Relaxed structures from a DFT study of the gas-phase insertion CuCl + SiF2 → Cu(SiClF2)

They can include metastable forms and fragments. Learned potentials proposed many of the starting structures.

A free molecule (1 Cl, 1 Cu, 2 F and 1 Si atoms, singlet), relaxed in ωB97X-D3(BJ):
5
pbc="F F F"
Cu 0.376 -2.108 0.558
F 0.733 0.429 -1.417
Si -0.036 -0.004 -0.081
F -1.58 0.29 -0.39
Cl 0.506 1.393 1.33

The reactants' complex (1 Cl, 1 Cu, 2 F and 1 Si atoms, singlet), relaxed in ωB97X-D3(BJ):
5
pbc="F F F"
Cu 0.755 -0.379 0.951
Cl 2.009 -1.006 2.508
F -1.94 0.983 -0.572
Si -0.534 0.268 -0.666
F -0.289 0.134 -2.22
